Relaxed point defects in InSeS (P21/c)

Each is one defect in a periodic cell, named by the atoms that it adds and removes. Nearby atoms may have rearranged, and its site needn't be the most stable one. Unless it was free, the lattice is the bulk crystal's, which may come from another functional.

One interstitial H atom (HIn16S16Se16, charge +1), loosely relaxed in r2SCAN+rVV10:
49
Lattice="0.2276 -8.5761 -6.6866 -0.2276 -8.5761 6.6866 -10.5756 0 -6.7206" pbc="T T T"
In -10.274 -7.945 -11.89
H -8.457 -6.866 -9.591
S -9.762 -7.118 -9.483
In -10.384 -13.584 -8.427
In -5.267 -9.272 -8.374
In -10.432 -4.72 -8.364
S -6.117 -11.492 -7.301
Se -7.093 -7.756 -7.048
Se -1.691 -7.722 -6.996
Se -3.317 -9.376 -6.456
Se -8.708 -9.385 -6.427
S -9.65 -5.588 -6.177
S -9.659 -14.26 -6.121
S -4.264 -5.625 -6.116
In -5.104 -7.861 -5.098
In -10.526 -7.826 -5.128
In -5.342 -12.177 -5.039
In -5.4 -3.596 -5.013
S -6.17 -9.939 -4.007
S -6.182 -1.35 -3.989
S -0.753 -9.897 -3.89
Se -7.18 -13.669 -3.595
Se -1.778 -13.696 -3.649
Se -7.195 -5.104 -3.633
Se -1.795 -5.083 -3.533
Se -8.802 -11.985 -3.145
Se -3.385 -12.022 -3.137
Se -8.811 -3.452 -3.082
Se -3.419 -3.41 -3.096
S -4.446 -15.755 -2.777
S -9.797 -7.187 -2.827
S -4.433 -7.178 -2.794
In -5.166 -13.497 -1.719
In -5.51 -9.23 -1.699
In -5.217 -4.939 -1.742
In -0.123 -9.491 -1.533
S -1.055 -11.641 -0.562
S -6.299 -11.472 -0.624
S -0.969 -2.793 -0.499
Se -1.869 -7.775 -0.358
Se -7.291 -7.735 -0.302
Se -8.917 -9.42 0.157
Se -3.523 -9.395 0.203
S -4.483 -5.645 0.533
In -5.299 -7.878 1.594
In -0.23 -12.235 1.712
In -0.188 -3.591 1.744
S -0.979 -9.944 2.69
In -0.339 -9.216 4.981

One interstitial H atom (HIn16S16Se16, charge -1), relaxed in r2SCAN+rVV10:
49
Lattice="0.2276 -8.5761 -6.6866 -0.2276 -8.5761 6.6866 -10.5756 0 -6.7206" pbc="T T T"
In -10.232 -7.856 -11.801
S -9.658 -7.099 -9.49
In -10.353 -4.798 -8.482
In -10.263 -13.576 -8.418
In -5.137 -9.352 -8.408
S -6.075 -11.523 -7.353
Se -6.999 -7.791 -7.02
Se -1.513 -7.844 -7.017
Se -8.705 -9.378 -6.455
Se -3.187 -9.406 -6.376
S -4.271 -5.693 -6.209
S -9.56 -5.586 -6.21
S -9.48 -14.224 -6.147
In -5.447 -3.598 -5.194
In -5.344 -12.338 -5.056
In -5.024 -7.925 -5.117
In -10.523 -7.734 -5.15
S -6.118 -1.337 -4.06
S -6.023 -10.064 -4.046
S -0.674 -9.966 -3.937
Se -6.866 -14.125 -3.815
Se -7.148 -5.103 -3.703
Se -1.792 -5.103 -3.672
Se -1.654 -13.752 -3.579
Se -3.451 -3.44 -3.29
Se -8.765 -3.46 -3.152
Se -3.332 -12.147 -3.094
Se -9.172 -11.522 -3.127
S -3.975 -16.067 -2.796
S -9.735 -7.273 -2.823
S -4.475 -7.231 -2.804
In -5.103 -13.816 -1.888
In -10.675 -9.536 -1.767
In -5.148 -4.935 -1.805
In -5.442 -9.41 -1.695
In -0.057 -9.253 -1.651
S -6.352 -11.661 -0.827
S -0.874 -11.521 -0.557
S -1.1 -2.982 -0.551
Se -7.253 -7.843 -0.471
Se -1.903 -7.763 -0.419
Se -8.859 -9.4 0.317
Se -3.596 -9.283 0.273
S -4.243 -5.584 0.43
In -0.137 -12.294 1.651
In -5.498 -7.546 1.699
In -0.185 -3.636 1.674
S -1.427 -9.628 2.758
H -2.482 -8.809 3.072

One interstitial H atom (HIn16S16Se16, atomic moments summing to 0.7 μB), loosely relaxed in r2SCAN+rVV10:
49
Lattice="0.2276 -8.5761 -6.6866 -0.2276 -8.5761 6.6866 -10.5756 0 -6.7206" pbc="T T T"
In -10.138 -7.982 -11.773
S -9.402 -7.368 -9.462
In -10.224 -5.128 -8.46
In -10.375 -13.593 -8.44
In -5.189 -9.496 -8.376
S -6.302 -11.577 -7.213
Se -6.993 -7.841 -7.041
Se -1.625 -7.82 -6.941
Se -8.646 -9.42 -6.393
Se -3.288 -9.398 -6.317
S -9.607 -14.288 -6.155
S -9.619 -5.7 -6.134
S -4.199 -5.568 -6.027
In -10.475 -7.934 -5.09
In -5.094 -7.814 -5.088
In -5.375 -12.229 -4.989
In -5.491 -3.506 -5.009
H -1.559 -6.345 -4.2
S -6.079 -9.948 -3.963
S -6.452 -1.257 -4.006
S -0.739 -9.995 -3.949
Se -7.209 -5.115 -3.669
Se -7.096 -13.76 -3.571
Se -1.777 -13.756 -3.625
Se -1.719 -5.026 -3.527
Se -8.861 -3.489 -3.159
Se -8.74 -12.102 -3.118
Se -3.373 -12.084 -3.095
Se -3.818 -2.968 -3.004
S -9.84 -7.266 -2.783
S -4.424 -7.103 -2.776
S -4.402 -15.872 -2.723
In -5.105 -13.591 -1.662
In -5.425 -9.235 -1.681
In -5.258 -4.873 -1.725
In -0.037 -9.343 -1.626
S -6.264 -11.501 -0.658
S -0.901 -3.049 -0.687
S -0.91 -11.566 -0.594
Se -7.27 -7.766 -0.36
Se -1.856 -7.783 -0.278
Se -8.864 -9.459 0.166
Se -3.518 -9.404 0.264
S -4.467 -5.648 0.545
In -5.34 -7.86 1.631
In -0.25 -3.673 1.643
In -0.118 -12.26 1.671
S -0.958 -10.043 2.717
In -0.332 -9.358 5.03

One interstitial P atom (In16PS16Se16, charge -1), loosely relaxed in r2SCAN+rVV10:
49
Lattice="0.2276 -8.5761 -6.6866 -0.2276 -8.5761 6.6866 -10.5756 0 -6.7206" pbc="T T T"
In -9.836 -8.302 -11.482
S -9.216 -7.519 -9.236
In -10.359 -5.236 -8.633
In -10.331 -13.308 -8.461
In -5.184 -9.678 -8.489
S -6.456 -11.638 -7.268
Se -6.994 -7.939 -6.967
Se -1.931 -7.896 -6.92
Se -3.49 -9.623 -6.364
S -9.05 -13.608 -6.191
Se -8.739 -9.356 -6.175
S -9.701 -5.672 -6.231
S -4.278 -5.624 -5.994
In -5.123 -7.925 -5.081
In -5.503 -12.208 -5.019
In -10.428 -11.728 -4.984
In -10.521 -7.726 -4.985
In -5.402 -3.429 -4.903
Se -1.289 -5.194 -4.19
S -6.575 -1.185 -4.039
S -6.212 -9.98 -3.884
S -0.797 -10.012 -3.89
Se -7.265 -5.057 -3.752
Se -1.822 -13.684 -3.596
Se -7.131 -13.725 -3.451
Se -8.908 -3.367 -3.377
Se -3.477 -12.052 -3.138
Se -3.706 -3.158 -2.933
Se -8.732 -12.084 -2.827
S -4.431 -7.135 -2.797
S -4.49 -15.875 -2.709
S -9.958 -7.07 -2.637
In -5.315 -4.897 -1.762
In -5.442 -9.207 -1.662
In -5.109 -13.599 -1.61
In -0.123 -9.323 -1.493
S -0.969 -3.069 -0.79
S -6.156 -11.46 -0.565
S -1.043 -11.481 -0.525
Se -7.351 -7.768 -0.39
Se -1.899 -7.673 -0.242
Se -8.916 -9.548 -0.001
Se -3.551 -9.322 0.275
S -4.622 -5.668 0.553
P -0.275 -14.764 0.831
In -0.378 -3.684 1.528
In -5.442 -7.862 1.667
S -1.083 -9.798 2.768
In -0.548 -9.2 5.14

One interstitial P atom (In16PS16Se16, charge -2, atomic moments summing to 0.6 μB), loosely relaxed in r2SCAN+rVV10:
49
Lattice="0.2276 -8.5761 -6.6866 -0.2276 -8.5761 6.6866 -10.5756 0 -6.7206" pbc="T T T"
P -9.678 -6.593 -10.638
Se -8.824 -11.686 -9.713
S -9.496 -7.514 -8.786
In -10.359 -13.442 -8.466
In -5.113 -9.662 -8.457
In -10.315 -4.786 -8.239
S -6.336 -11.584 -7.199
Se -1.713 -7.824 -7.212
Se -6.91 -7.91 -6.956
S -9.154 -13.852 -6.394
Se -3.374 -9.3 -6.338
Se -8.607 -9.333 -6.074
S -9.546 -5.421 -6
S -4.017 -5.484 -5.931
In 0.108 -8.408 -5.353
In -10.504 -7.716 -5.223
In -10.559 -12.227 -5.133
In -5.471 -12.264 -4.975
In -5.107 -7.642 -5.003
In -5.408 -3.411 -4.829
S -6.576 -1.158 -4.002
S -5.944 -9.957 -3.912
S -1.172 -9.928 -3.914
Se -1.165 -5.491 -3.668
Se -7.063 -5.164 -3.689
Se -1.808 -13.764 -3.641
Se -7.059 -13.749 -3.352
Se -3.441 -12.131 -3.139
Se -8.684 -12.047 -2.993
S -9.954 -7.155 -2.851
Se -3.655 -3.106 -2.872
S -4.5 -15.844 -2.673
S -4.289 -7.168 -2.693
In -5.268 -4.908 -1.75
In 0.025 -9.805 -1.642
In -5.388 -9.25 -1.608
In -5.035 -13.556 -1.518
S -1.039 -2.875 -0.554
S -1.272 -11.683 -0.542
S -6.197 -11.484 -0.516
Se -1.804 -7.909 -0.411
Se -7.382 -7.838 -0.419
Se -8.97 -9.611 -0.087
Se -3.544 -9.333 0.399
S -4.608 -5.703 0.568
In -5.46 -7.85 1.685
In -0.317 -3.497 1.802
S -0.891 -10.046 2.538
In -0.379 -9.338 4.805

One interstitial P atom (In16PS16Se16, charge -3), loosely relaxed in r2SCAN+rVV10:
49
Lattice="0.2276 -8.5761 -6.6866 -0.2276 -8.5761 6.6866 -10.5756 0 -6.7206" pbc="T T T"
In -10.322 -7.622 -11.727
Se -8.913 -11.575 -9.619
S -9.587 -7.222 -9.362
S -4.323 -7.467 -8.543
In -10.334 -13.423 -8.252
In -5.876 -10.053 -8.305
In -10.219 -4.875 -8.333
S -6.681 -12.217 -7.349
Se -7.095 -8.028 -7.137
Se -3.633 -10.353 -6.971
P -3.489 -8.113 -6.75
Se -8.873 -9.374 -6.265
S -3.679 -5.064 -6.196
S -9.634 -5.52 -5.996
S -9.531 -13.99 -5.937
In -5.323 -12.174 -5.187
In -5.256 -3.555 -5.057
In -10.628 -7.712 -5.048
In -5.337 -7.562 -4.854
S -1.17 -9.585 -4.106
S -6.021 -1.287 -4.063
S -6.091 -9.938 -4.02
Se -6.811 -5.448 -3.989
Se -6.613 -14.148 -3.744
Se -1.731 -13.581 -3.537
Se -1.657 -5.108 -3.507
Se -3.4 -11.917 -3.165
Se -8.967 -11.683 -2.978
Se -3.347 -3.549 -2.92
S -4.059 -7.471 -2.684
S -9.785 -7.11 -2.735
In -10.462 -9.566 -1.867
In -5.142 -5.273 -1.867
In -0.036 -9.563 -1.817
In -5.044 -13.421 -1.668
In -5.382 -9.408 -1.63
S -6.477 -11.527 -0.671
Se -1.585 -16.116 -0.493
S -1.135 -11.503 -0.459
Se -7.232 -7.733 -0.464
S -0.864 -2.86 -0.507
Se -1.841 -7.839 -0.37
Se -8.9 -9.22 0.374
S -4.111 -5.466 0.433
Se -3.596 -9.178 0.521
In -5.431 -7.398 1.579
In -0.247 -3.326 1.824
In -0.263 -11.905 1.858
S -1.323 -9.679 2.815

One interstitial Cu atom (CuIn16S16Se16, charge +1), loosely relaxed in r2SCAN+rVV10:
49
Lattice="0.2276 -8.5761 -6.6866 -0.2276 -8.5761 6.6866 -10.5756 0 -6.7206" pbc="T T T"
In -10.175 -8.109 -11.708
S -9.477 -7.238 -9.466
In -10.372 -13.481 -8.508
In -5.336 -9.311 -8.366
In -10.293 -5.006 -8.436
S -6.237 -11.547 -7.314
Se -7.012 -7.723 -6.952
Se -1.712 -7.996 -6.898
Se -3.407 -9.63 -6.482
Se -8.655 -9.341 -6.359
S -4.109 -5.603 -6.159
S -10.355 -14.325 -6.119
S -9.583 -5.638 -6.143
In -5.38 -12.163 -5.059
In -5.039 -7.971 -5.077
In -10.465 -7.802 -5.063
In -5.324 -3.56 -5.001
S -6.185 -1.329 -4.006
S -6.167 -9.961 -3.922
S -0.75 -10.012 -3.871
Se -7.178 -13.683 -3.712
Se -7.146 -5.114 -3.704
Se -1.773 -13.689 -3.647
Se -1.779 -4.96 -3.586
Se -3.377 -11.996 -3.165
Se -8.762 -3.441 -3.19
Se -8.777 -12.03 -3.136
Se -3.454 -3.38 -3.007
S -4.357 -7.182 -2.816
S -4.44 -15.767 -2.722
S -9.755 -7.153 -2.749
In -5.145 -13.484 -1.785
In -5.441 -9.211 -1.654
In -5.253 -4.97 -1.74
In -0.033 -9.21 -1.585
S -6.282 -11.509 -0.615
S -0.831 -11.441 -0.573
S -0.816 -2.93 -0.639
Se -7.258 -7.679 -0.263
Se -1.853 -7.683 -0.283
Se -8.837 -9.416 0.174
Se -3.48 -9.342 0.249
S -4.466 -5.625 0.534
Cu -2.076 -14.303 0.719
In -5.273 -7.839 1.638
In -0.18 -3.626 1.655
In -0.192 -11.952 1.772
S -1.087 -9.801 2.755
In -0.248 -9.231 5.027

One interstitial Cu atom (CuIn16S16Se16, charge +3), loosely relaxed in r2SCAN+rVV10:
49
Lattice="0.2276 -8.5761 -6.6866 -0.2276 -8.5761 6.6866 -10.5756 0 -6.7206" pbc="T T T"
In -10.34 -7.88 -11.787
S -9.773 -7.077 -9.496
In -10.435 -13.607 -8.432
In -10.335 -4.875 -8.441
In -5.213 -9.306 -8.298
S -6.02 -11.591 -7.291
Se -7.035 -7.77 -7.035
Se -1.695 -7.77 -6.968
Se -8.715 -9.372 -6.547
Se -3.272 -9.435 -6.356
S -9.605 -14.207 -6.155
S -4.362 -5.675 -6.071
S -9.595 -5.585 -6.142
In -10.098 -12.001 -5.079
In -5.098 -7.921 -5.055
In -10.384 -7.788 -5.072
In -5.337 -12.238 -4.973
In -5.571 -3.678 -4.995
Se -1.773 -4.78 -4.098
S -6.233 -9.965 -4.032
S -0.778 -9.958 -3.929
S -6.214 -1.417 -3.9
Se -7.106 -13.775 -3.572
Se -1.794 -13.706 -3.61
Se -7.34 -5.164 -3.619
Se -3.387 -3.244 -3.364
Se -3.385 -12.047 -3.058
Se -8.884 -3.446 -3.072
Se -8.585 -12.041 -2.942
S -4.287 -15.874 -2.706
S -9.8 -7.231 -2.721
S -4.399 -7.203 -2.724
In -5.138 -13.623 -1.715
In -5.626 -9.28 -1.734
In -0.166 -9.166 -1.651
In -5.6 -5.264 -1.581
S -1.049 -2.986 -0.66
S -6.233 -11.507 -0.633
S -0.914 -11.452 -0.441
Se -7.293 -7.805 -0.22
Se -1.871 -7.707 -0.174
Se -3.503 -9.391 0.244
Se -8.972 -9.428 0.278
S -4.551 -5.779 0.611
Cu -2.382 -11.228 1.326
In -5.349 -7.951 1.736
In -0.253 -3.624 1.672
S -0.745 -9.971 2.673
In -0.352 -9.293 5.073

One interstitial Cu atom (CuIn16S16Se16, charge -1), loosely relaxed in r2SCAN+rVV10:
49
Lattice="0.2276 -8.5761 -6.6866 -0.2276 -8.5761 6.6866 -10.5756 0 -6.7206" pbc="T T T"
In -10.267 -7.773 -11.772
S -9.746 -7.129 -9.399
In -5.202 -9.331 -8.375
In -10.344 -13.621 -8.345
In -10.178 -4.862 -8.345
S -6.116 -11.526 -7.314
Se -7.092 -7.836 -6.985
Se -1.634 -7.836 -6.932
Se -8.784 -9.434 -6.457
Se -3.29 -9.467 -6.345
S -4.547 -5.735 -6.126
S -9.618 -14.114 -6.03
S -9.609 -5.649 -6.048
Cu -2.45 -6.167 -5.523
In -10.628 -7.864 -5.089
In -5.561 -3.498 -5.083
In -5.387 -12.354 -5.044
In -5.187 -8.071 -5.044
S -0.703 -9.935 -3.963
S -6.263 -1.265 -4
S -6.155 -10.131 -3.941
Se -6.902 -14.17 -3.848
Se -1.822 -4.998 -3.65
Se -1.722 -13.747 -3.566
Se -7.209 -5.106 -3.646
Se -3.55 -3.397 -3.235
Se -3.397 -12.137 -3.073
Se -8.977 -11.716 -3.028
Se -8.835 -3.493 -3.045
S -9.834 -7.305 -2.768
S -4.493 -7.27 -2.8
S -4.025 -16.037 -2.701
In -5.162 -13.832 -1.893
In -10.456 -9.727 -1.935
In -5.202 -4.963 -1.778
In -5.48 -9.405 -1.617
In -0.181 -9.325 -1.625
S -6.382 -11.672 -0.747
S -0.976 -11.556 -0.577
S -1.025 -2.993 -0.576
Se -7.285 -7.807 -0.44
Se -1.978 -7.787 -0.383
Se -8.918 -9.345 0.326
Se -3.654 -9.293 0.361
S -4.256 -5.581 0.438
In -5.487 -7.542 1.744
In -0.229 -3.631 1.726
In -0.231 -11.948 1.773
S -1.338 -9.782 2.711

One interstitial Cu atom (CuIn16S16Se16, atomic moments summing to 0.6 μB), loosely relaxed in r2SCAN+rVV10:
49
Lattice="0.2276 -8.5761 -6.6866 -0.2276 -8.5761 6.6866 -10.5756 0 -6.7206" pbc="T T T"
In -10.223 -8.06 -11.736
S -9.541 -7.2 -9.465
In -10.339 -13.55 -8.461
In -10.275 -4.928 -8.464
In -5.271 -9.33 -8.358
S -6.214 -11.542 -7.305
Se -1.64 -8.04 -6.985
Se -6.988 -7.729 -6.956
Se -3.353 -9.594 -6.424
Se -8.669 -9.33 -6.382
S -9.583 -5.625 -6.151
S -4.124 -5.62 -6.164
S -10.343 -14.269 -6.064
In -5.007 -7.939 -5.075
In -10.495 -7.778 -5.066
In -5.396 -12.221 -5.029
In -5.359 -3.522 -5.044
S -6.201 -1.288 -4.008
S -6.109 -9.974 -3.946
S -0.756 -10.003 -3.893
Se -7.029 -13.87 -3.755
Se -7.141 -5.098 -3.715
Se -1.736 -13.712 -3.603
Se -1.792 -4.906 -3.649
Se -3.366 -12.053 -3.104
Se -8.933 -11.798 -3.086
Se -8.771 -3.466 -3.146
Se -3.494 -3.355 -3.056
S -4.385 -7.178 -2.79
S -4.235 -15.873 -2.694
S -9.728 -7.224 -2.733
In -5.165 -13.62 -1.829
In -10.689 -9.468 -1.768
In -5.234 -4.949 -1.745
In -5.428 -9.272 -1.643
In -0.067 -9.199 -1.601
S -6.303 -11.561 -0.666
S -0.801 -11.427 -0.577
S -0.957 -2.983 -0.592
Se -7.27 -7.721 -0.322
Se -1.882 -7.68 -0.324
Se -8.833 -9.409 0.262
Se -3.53 -9.284 0.296
S -4.365 -5.582 0.51
Cu -2.081 -14.358 0.713
In -5.361 -7.682 1.688
In -0.191 -3.639 1.681
In -0.235 -11.8 1.809
S -1.272 -9.683 2.738

One interstitial Cu atom (CuIn16S16Se16, charge +2, atomic moments summing to 0.8 μB), loosely relaxed in r2SCAN+rVV10:
49
Lattice="0.2276 -8.5761 -6.6866 -0.2276 -8.5761 6.6866 -10.5756 0 -6.7206" pbc="T T T"
In -10.14 -8.119 -11.675
S -9.5 -7.218 -9.43
In -10.377 -13.495 -8.515
In -5.353 -9.27 -8.386
In -10.213 -4.982 -8.41
S -6.18 -11.523 -7.325
Se -1.691 -8.011 -6.923
Se -7.031 -7.721 -6.943
Se -3.419 -9.569 -6.497
Se -8.668 -9.339 -6.349
S -10.431 -14.353 -6.084
S -9.537 -5.613 -6.116
S -4.138 -5.622 -6.134
In -5.368 -12.172 -5.063
In -5.092 -7.981 -5.05
In -10.476 -7.775 -5.063
In -5.375 -3.53 -4.991
S -6.221 -1.298 -4.017
S -6.174 -9.984 -3.911
S -0.752 -10.005 -3.874
Se -7.172 -13.693 -3.723
Se -1.769 -13.689 -3.66
Se -7.153 -5.114 -3.685
Se -1.783 -4.917 -3.657
Se -3.365 -11.991 -3.175
Se -8.757 -3.441 -3.15
Se -8.753 -12.022 -3.148
Se -3.459 -3.376 -3.052
S -4.351 -7.19 -2.818
S -4.431 -15.756 -2.727
S -9.756 -7.159 -2.735
In -5.127 -13.481 -1.801
In -5.422 -9.229 -1.655
In -5.24 -4.978 -1.747
In -0.048 -9.228 -1.574
S -0.849 -2.948 -0.655
S -6.281 -11.534 -0.62
S -0.846 -11.473 -0.573
Se -7.264 -7.695 -0.29
Se -1.857 -7.69 -0.292
Se -8.83 -9.425 0.19
Se -3.478 -9.344 0.264
S -4.457 -5.626 0.526
Cu -2.139 -14.387 0.75
In -5.278 -7.824 1.627
In -0.171 -3.619 1.664
In -0.147 -11.902 1.762
S -1.086 -9.793 2.752
In -0.174 -9.29 4.997

One interstitial Ag atom (AgIn16S16Se16, charge +1), relaxed in r2SCAN+rVV10:
49
Lattice="0.2276 -8.5761 -6.6866 -0.2276 -8.5761 6.6866 -10.5756 0 -6.7206" pbc="T T T"
In -10.261 -7.897 -11.749
S -9.555 -7.124 -9.467
In -10.283 -13.6 -8.406
In -5.247 -9.239 -8.326
In -10.378 -4.931 -8.341
S -6.095 -11.476 -7.289
Se -7.003 -7.674 -6.941
Se -1.652 -7.725 -6.94
Se -8.646 -9.339 -6.459
Se -3.275 -9.381 -6.417
S -4.195 -5.543 -6.15
S -9.651 -14.238 -6.089
S -9.693 -5.659 -6.074
In -5.392 -12.19 -5.014
In -10.467 -7.921 -5.036
In -5.065 -7.94 -5.029
In -5.429 -3.571 -4.966
S -6.174 -9.971 -3.956
S -0.777 -9.916 -3.879
S -6.194 -1.344 -3.933
Se -7.206 -13.686 -3.641
Se -7.171 -5.128 -3.617
Se -1.745 -13.687 -3.534
Se -1.774 -5.112 -3.528
Se -3.39 -12.031 -3.07
Se -8.771 -3.461 -3.079
Se -3.402 -3.437 -3.062
Se -8.768 -12.013 -3.027
S -4.416 -7.194 -2.765
S -4.395 -15.76 -2.749
S -9.751 -7.245 -2.745
In -5.284 -13.539 -1.758
In -5.547 -9.233 -1.66
In -5.202 -4.937 -1.709
In -0.068 -9.105 -1.639
S -6.345 -11.48 -0.595
S -0.621 -11.436 -0.509
S -0.922 -2.906 -0.514
Se -7.31 -7.739 -0.263
Se -1.887 -7.727 -0.209
Ag -2.905 -12.212 -0.077
Se -3.55 -9.386 0.235
Se -8.922 -9.409 0.265
S -4.487 -5.642 0.584
In -5.356 -7.863 1.652
In -0.127 -12.218 1.832
In -0.189 -3.592 1.77
S -1.001 -9.96 2.777
In -0.327 -9.266 5.081

One interstitial Ag atom (AgIn16S16Se16, charge +3), loosely relaxed in r2SCAN+rVV10:
49
Lattice="0.2276 -8.5761 -6.6866 -0.2276 -8.5761 6.6866 -10.5756 0 -6.7206" pbc="T T T"
S -9.404 -7.063 -9.701
In -10.41 -13.759 -8.665
In -10.419 -9.03 -8.561
In -10.339 -4.958 -8.415
In -5.275 -9.317 -8.275
S -6.126 -11.569 -7.345
Se -7.119 -7.793 -7.086
Se -1.752 -7.715 -7.032
Se -8.735 -9.461 -6.556
Se -3.313 -9.4 -6.41
S -9.816 -14.071 -6.313
S -4.305 -5.666 -6.054
S -9.652 -5.638 -6.138
In -10.45 -7.897 -5.152
In -5.143 -7.9 -5.06
In 0.157 -7.807 -5.122
In -5.366 -12.133 -5.047
In -5.396 -3.714 -4.944
S -6.408 -9.927 -4.144
S -5.738 -1.311 -4.043
S -0.818 -9.901 -3.922
Se -1.822 -13.685 -3.74
Se -7.16 -13.574 -3.642
Se -7.273 -5.108 -3.644
Se -1.794 -5.33 -3.491
Se -8.897 -12.007 -3.209
Se -3.4 -12.021 -3.137
Se -8.878 -3.429 -3.121
Se -3.438 -3.728 -2.916
S -9.709 -7.364 -2.834
S -4.523 -15.704 -2.688
S -4.507 -7.391 -2.647
In -5.91 -9.299 -1.824
In -5.181 -13.482 -1.693
In -5.358 -5.141 -1.664
S -6.219 -11.445 -0.589
S -0.974 -2.933 -0.619
S -1.234 -11.382 -0.519
Se -2.881 -9.923 -0.335
Se -1.767 -7.823 -0.349
Se -7.474 -7.733 -0.275
Se -9.044 -9.394 0.332
S -4.503 -5.734 0.605
In -0.216 -3.551 1.648
In -0.431 -12.283 1.744
In -5.874 -7.428 1.821
Ag -3.462 -9.819 2.374
S -1.024 -9.95 2.749
In -0.394 -9.292 5.086

One interstitial Ag atom (AgIn16S16Se16, charge -1), relaxed in r2SCAN+rVV10:
49
Lattice="0.2276 -8.5761 -6.6866 -0.2276 -8.5761 6.6866 -10.5756 0 -6.7206" pbc="T T T"
In -10.325 -7.794 -11.839
S -9.591 -7.126 -9.533
In -10.403 -4.883 -8.464
In -10.278 -13.604 -8.381
In -5.254 -9.299 -8.286
S -6.11 -11.544 -7.296
Se -1.582 -7.906 -7.106
Se -7.082 -7.745 -6.986
Se -8.744 -9.383 -6.471
Se -3.262 -9.411 -6.36
S -9.677 -5.662 -6.171
S -4.262 -5.686 -6.184
S -9.589 -14.153 -6.061
In -5.103 -7.898 -5.107
In -5.453 -3.688 -5.096
In -5.352 -12.286 -5.003
S -6.15 -10.018 -4.03
S -0.72 -9.955 -3.991
S -6.11 -1.326 -3.981
Se -7.043 -13.899 -3.715
Se -1.777 -5.142 -3.711
Se -7.208 -5.142 -3.649
Se -1.735 -13.775 -3.539
Se -3.466 -3.571 -3.152
Se -8.824 -3.476 -3.173
Se -3.36 -12.101 -3.089
Se -9.157 -11.578 -2.945
S -9.859 -7.309 -2.789
S -4.552 -7.194 -2.809
S -4.201 -15.949 -2.73
In -5.187 -13.667 -1.813
In -5.587 -9.313 -1.707
In -0.047 -9.225 -1.72
In -5.25 -4.996 -1.709
S -6.369 -11.599 -0.691
S -0.76 -11.504 -0.614
Se -1.931 -7.793 -0.51
S -1.21 -3.07 -0.543
Se -7.385 -7.821 -0.39
Se -3.452 -9.607 -0.234
Se -8.971 -9.408 0.371
S -4.407 -5.728 0.527
In -0.053 -7.83 1.582
In -0.211 -12.037 1.746
In -0.283 -3.675 1.684
In -5.938 -7.332 1.88
Ag -3.79 -9.461 2.377
S -1.348 -9.77 2.641
In -0.194 -9.643 4.928

One interstitial Ag atom (AgIn16S16Se16, atomic moments summing to 0.6 μB), loosely relaxed in r2SCAN+rVV10:
49
Lattice="0.2276 -8.5761 -6.6866 -0.2276 -8.5761 6.6866 -10.5756 0 -6.7206" pbc="T T T"
In -10.23 -7.849 -11.777
S -9.67 -7.158 -9.428
In -10.284 -13.609 -8.382
In -10.296 -4.912 -8.38
In -5.215 -9.261 -8.347
S -6.071 -11.484 -7.309
Se -1.536 -7.878 -7.04
Se -7.072 -7.814 -6.95
Se -8.756 -9.442 -6.448
Se -3.248 -9.403 -6.393
S -4.517 -5.683 -6.15
S -9.598 -5.646 -6.089
S -9.587 -14.171 -6.047
In -10.532 -7.847 -5.078
In -5.347 -12.23 -5.035
In -5.073 -7.982 -5.024
In -5.472 -3.489 -5.036
S -6.2 -1.257 -3.978
S -6.107 -10.018 -3.931
S -0.727 -9.95 -3.949
Se -7.02 -13.887 -3.775
Se -1.724 -13.723 -3.58
Se -7.173 -5.076 -3.643
Se -1.781 -5.044 -3.631
Se -3.447 -3.407 -3.179
Se -3.361 -12.065 -3.091
Se -8.798 -3.452 -3.062
Se -8.9 -11.821 -2.982
S -9.763 -7.28 -2.75
S -4.408 -7.205 -2.759
S -4.213 -15.837 -2.711
In -5.241 -13.608 -1.847
In -10.585 -9.584 -1.794
In -5.175 -4.93 -1.759
In -5.427 -9.296 -1.606
In -0.146 -9.27 -1.643
S -6.344 -11.529 -0.678
S -0.998 -2.979 -0.554
S -0.984 -11.612 -0.53
Se -7.272 -7.75 -0.366
Se -1.914 -7.762 -0.321
Ag -2.313 -13.789 0.207
Se -8.85 -9.37 0.335
Se -3.572 -9.303 0.384
S -4.324 -5.578 0.501
In -5.419 -7.618 1.689
In -0.196 -3.64 1.731
In -0.111 -12.036 1.799
S -1.159 -9.858 2.709

One interstitial Ag atom (AgIn16S16Se16, charge +2, atomic moments summing to 0.7 μB), loosely relaxed in r2SCAN+rVV10:
49
Lattice="0.2276 -8.5761 -6.6866 -0.2276 -8.5761 6.6866 -10.5756 0 -6.7206" pbc="T T T"
In -10.19 -8.1 -11.707
S -9.573 -7.212 -9.442
In -10.326 -13.515 -8.5
In -5.352 -9.249 -8.39
In -10.221 -4.979 -8.378
S -6.158 -11.509 -7.314
Se -1.659 -8.05 -6.986
Se -7.058 -7.743 -6.938
Se -3.404 -9.573 -6.508
Se -8.697 -9.376 -6.39
S -4.291 -5.636 -6.15
S -10.138 -14.32 -6.086
S -9.525 -5.622 -6.093
In -5.35 -12.175 -5.054
In -5.094 -7.998 -5.052
In -10.484 -7.798 -5.079
In -5.395 -3.511 -4.988
S -6.239 -1.295 -4.011
S -6.172 -9.991 -3.918
S -0.777 -10.008 -3.885
Se -7.179 -13.691 -3.711
Se -7.154 -5.102 -3.664
Se -1.756 -13.708 -3.627
Se -1.783 -4.939 -3.548
Se -8.742 -12.019 -3.103
Se -3.359 -12.013 -3.148
Se -8.75 -3.432 -3.121
Se -3.45 -3.354 -3.048
S -9.749 -7.184 -2.757
S -4.367 -7.184 -2.818
S -4.433 -15.753 -2.74
In -5.179 -13.476 -1.809
In -10.727 -9.325 -1.743
In -5.441 -9.214 -1.656
In -5.222 -4.956 -1.742
In -0.09 -9.247 -1.59
S -6.286 -11.492 -0.622
S -0.836 -2.952 -0.621
S -0.87 -11.517 -0.544
Se -7.283 -7.686 -0.285
Se -1.875 -7.705 -0.292
Se -8.835 -9.424 0.197
Se -3.498 -9.352 0.268
Ag -2.089 -14.161 0.537
S -4.447 -5.622 0.528
In -5.29 -7.82 1.619
In -0.166 -3.628 1.695
In -0.124 -11.95 1.793
S -1.076 -9.83 2.741
